Relaxed crystal structures

CoFeCrO4 (Imma), relaxed in r2SCAN:
{"group": "Imma", "cell": {"a": 5.898, "b": 5.817, "c": 8.363}, "sites": [["Fe", "4e", 0, 0.25, 0.1165], ["Co", "4b", 0, 0, 0.5], ["Cr", "4d", 0.25, 0.25, 0.75], ["O", "8h", 0, 0.9798, 0.2502], ["O", "8i", 0.2586, 0.25, 0.9865]]}

MnFeCrO4 (Imma), relaxed in r2SCAN:
{"group": "Imma", "cell": {"a": 5.928, "b": 5.907, "c": 8.461}, "sites": [["Fe", "4e", 0, 0.25, 0.1152], ["Mn", "4b", 0, 0, 0.5], ["Cr", "4d", 0.25, 0.25, 0.75], ["O", "8h", 0, 0.9787, 0.2504], ["O", "8i", 0.2571, 0.25, 0.9847]]}

Fe3CrO6 (R-3), relaxed in r2SCAN:
{"group": "R-3", "cell": {"a": 5.007, "c": 27.347}, "sites": [["Fe", "6c", 0, 0, 0.0707], ["Fe", "6c", 0, 0, 0.1779], ["Cr", "6c", 0, 0, 0.3274], ["Fe", "6c", 0, 0, 0.4288], ["O", "18f", 0.6938, 0.0013, 0.1247], ["O", "18f", 0.3037, -0.0065, 0.3735]]}

Fe3CrO6 (Cm), relaxed in r2SCAN:
{"group": "Cm", "cell": {"a": 12.487, "b": 3.03, "c": 5.871, "beta": 104.01}, "sites": [["Fe", "2a", 0.0905, 0, 0.7946], ["Fe", "2a", 0.9085, 0, 0.2028], ["Cr", "2a", 0.3403, 0, 0.6772], ["Fe", "2a", 0.6576, 0, 0.3163], ["O", "2a", 0.1634, 0, 0.1064], ["O", "2a", 0.8377, 0, 0.8868], ["O", "2a", 0.5003, 0, 0.2585], ["O", "2a", 0.4983, 0, 0.7423], ["O", "2a", 0.8272, 0, 0.4387], ["O", "2a", 0.1752, 0, 0.5692]]}
